Relaxed structures: ZrVSb

The outermost plane of Sb on both faces of a (100) film of ZrVSb was replaced by P, As or Bi. The film has 24 atoms in its cell. They relaxed, at the in-plane lattice that an earlier step gave it.

A (100) film of ZrVSb, about 8 Å thick (on the ordered crystal's own axes), relaxed in PBEsol:
24
Lattice="14.3262 0 0 0 3.9862 0 0 0 18.9767" pbc="T T F"
Sb 1.92 1.993 6.16
Sb 12.406 1.993 6.16
V 0 0 6.723
Zr 5.024 1.993 6.805
Zr 9.303 1.993 6.805
V 7.163 0 7.066
Zr 2.439 0 8.21
Zr 11.887 0 8.21
V 0 1.993 8.282
Sb 5.217 0 8.801
Sb 9.109 0 8.801
V 7.163 1.993 8.925
V 0 0 10.052
Sb 1.946 1.993 10.176
Sb 12.381 1.993 10.176
V 7.163 0 10.695
Zr 4.724 1.993 10.767
Zr 9.602 1.993 10.767
V 0 1.993 11.911
Zr 2.14 0 12.172
Zr 12.187 0 12.172
V 7.163 1.993 12.254
Sb 5.243 0 12.816
Sb 9.083 0 12.816

A (100) film of ZrVSb, about 8 Å thick (on the ordered crystal's own axes), relaxed in r2SCAN (doubtful: the cells may be in different spin or electronic states, so their differences needn't come from the stated change):
24
Lattice="14.3262 0 0 0 3.9862 0 0 0 18.9767" pbc="T T F"
Sb 1.947 1.993 6.119
Sb 12.379 1.993 6.119
V 0 0 6.671
Zr 5.022 1.993 6.723
Zr 9.304 1.993 6.723
V 7.163 0 6.998
Zr 2.428 0 8.209
Zr 11.899 0 8.209
V 0 1.993 8.261
Sb 5.224 0 8.763
Sb 9.102 0 8.763
V 7.163 1.993 8.886
V 0 0 10.091
Sb 1.939 1.993 10.214
Sb 12.387 1.993 10.214
V 7.163 0 10.715
Zr 4.736 1.993 10.768
Zr 9.591 1.993 10.768
V 0 1.993 11.979
Zr 2.141 0 12.254
Zr 12.185 0 12.254
V 7.163 1.993 12.305
Sb 5.216 0 12.857
Sb 9.11 0 12.857

A (100) film of ZrVSb, about 8 Å thick (on the ordered crystal's own axes), with P for the outermost Sb, spin-polarized, relaxed in PBEsol (doubtful):
24
Lattice="14.3262 0 0 0 3.9862 0 0 0 19.6548" pbc="T T F"
V 7.163 0 7.063
P 1.758 1.993 7.078
Zr 4.496 1.993 7.097
Zr 9.83 1.993 7.097
P 12.568 1.993 7.078
V 0 0 7.273
Zr 2.411 0 8.706
Zr 11.916 0 8.706
V 0 1.993 8.818
V 7.163 1.993 8.819
Sb 5.258 0 8.916
Sb 9.068 0 8.916
Sb 1.905 1.993 10.739
Sb 12.421 1.993 10.739
V 0 0 10.836
V 7.163 0 10.837
Zr 4.753 1.993 10.949
Zr 9.574 1.993 10.949
V 7.163 1.993 12.382
Zr 2.667 0 12.558
P 5.405 0 12.577
P 8.922 0 12.577
Zr 11.659 0 12.558
V 0 1.993 12.592

A (100) film of ZrVSb, about 8 Å thick (on the ordered crystal's own axes), with P for the outermost Sb, spin-polarized, relaxed in r2SCAN (doubtful):
24
Lattice="14.3262 0 0 0 3.9862 0 0 0 19.6548" pbc="T T F"
V 7.163 0 6.782
V 0 0 6.933
P 1.813 1.993 6.945
P 12.513 1.993 6.945
Zr 4.483 1.993 7.011
Zr 9.843 1.993 7.011
V 7.163 1.993 8.595
Zr 2.382 0 8.667
Zr 11.944 0 8.667
V 0 1.993 8.67
Sb 5.301 0 8.877
Sb 9.026 0 8.877
Sb 1.863 1.993 10.778
Sb 12.464 1.993 10.778
V 7.163 0 10.985
Zr 4.781 1.993 10.988
Zr 9.545 1.993 10.988
V 0 0 11.06
Zr 2.68 0 12.644
Zr 11.646 0 12.644
P 5.35 0 12.709
P 8.976 0 12.709
V 7.163 1.993 12.721
V 0 1.993 12.873

A (100) film of ZrVSb, about 8 Å thick (on the ordered crystal's own axes), with As for the outermost Sb, spin-polarized, relaxed in PBEsol:
24
Lattice="14.3262 0 0 0 3.9862 0 0 0 19.6548" pbc="T T F"
As 1.794 1.993 6.808
As 12.532 1.993 6.808
V 0 0 7.148
Zr 4.872 1.993 7.121
Zr 9.454 1.993 7.121
V 7.163 0 7.346
Zr 2.419 0 8.568
Zr 11.907 0 8.568
V 0 1.993 8.729
Sb 5.208 0 9.082
Sb 9.118 0 9.082
V 7.163 1.993 9.123
V 0 0 10.532
Sb 1.955 1.993 10.573
Sb 12.371 1.993 10.573
V 7.163 0 10.926
Zr 4.744 1.993 11.086
Zr 9.582 1.993 11.086
V 0 1.993 12.309
Zr 2.291 0 12.534
Zr 12.035 0 12.534
V 7.163 1.993 12.507
As 5.369 0 12.847
As 8.958 0 12.847

A (100) film of ZrVSb, about 8 Å thick (on the ordered crystal's own axes), with As for the outermost Sb, spin-polarized, relaxed in r2SCAN (doubtful):
24
Lattice="14.3262 0 0 0 3.9862 0 0 0 19.6548" pbc="T T F"
V 0 0 6.765
As 1.85 1.993 6.755
As 12.476 1.993 6.755
V 7.163 0 6.872
Zr 4.648 1.993 7.021
Zr 9.678 1.993 7.021
Zr 2.381 0 8.622
Zr 11.945 0 8.622
V 0 1.993 8.672
V 7.163 1.993 8.826
Sb 5.277 0 8.941
Sb 9.05 0 8.941
Sb 1.886 1.993 10.714
Sb 12.44 1.993 10.714
V 0 0 10.829
V 7.163 0 10.983
Zr 4.782 1.993 11.033
Zr 9.544 1.993 11.033
Zr 2.515 0 12.633
Zr 11.811 0 12.633
V 0 1.993 12.783
As 5.313 0 12.899
As 9.013 0 12.899
V 7.163 1.993 12.89

A (100) film of ZrVSb, about 8 Å thick (on the ordered crystal's own axes), with Bi for the outermost Sb, spin-polarized, relaxed in PBEsol:
24
Lattice="14.3262 0 0 0 3.9862 0 0 0 19.6548" pbc="T T F"
Bi 1.978 1.993 6.325
Bi 12.349 1.993 6.325
V 0 0 7.034
Zr 5.121 1.993 7.173
Zr 9.205 1.993 7.173
V 7.163 0 7.436
Zr 2.448 0 8.508
Zr 11.878 0 8.508
V 0 1.993 8.559
Sb 5.217 0 9.19
Sb 9.109 0 9.19
V 7.163 1.993 9.362
V 0 0 10.292
Sb 1.946 1.993 10.465
Sb 12.381 1.993 10.465
V 7.163 0 11.096
Zr 4.715 1.993 11.147
Zr 9.612 1.993 11.147
V 0 1.993 12.219
Zr 2.042 0 12.482
Zr 12.284 0 12.482
V 7.163 1.993 12.621
Bi 5.185 0 13.33
Bi 9.141 0 13.33

A (100) film of ZrVSb, about 8 Å thick (on the ordered crystal's own axes), with Bi for the outermost Sb, spin-polarized, relaxed in r2SCAN (doubtful):
24
Lattice="14.3262 0 0 0 3.9862 0 0 0 19.6548" pbc="T T F"
Bi 2.055 1.993 6.201
Bi 12.272 1.993 6.201
V 0 0 6.792
V 7.163 0 7.13
Zr 5.041 1.993 7.153
Zr 9.286 1.993 7.153
V 0 1.993 8.396
Zr 2.521 0 8.457
Zr 11.805 0 8.457
Sb 5.319 0 9.188
Sb 9.007 0 9.188
V 7.163 1.993 9.472
V 0 0 10.183
Sb 1.844 1.993 10.467
Sb 12.482 1.993 10.467
Zr 4.642 1.993 11.198
Zr 9.684 1.993 11.198
V 7.163 0 11.259
Zr 2.122 0 12.502
Zr 12.204 0 12.502
V 0 1.993 12.525
V 7.163 1.993 12.863
Bi 5.108 0 13.454
Bi 9.218 0 13.454
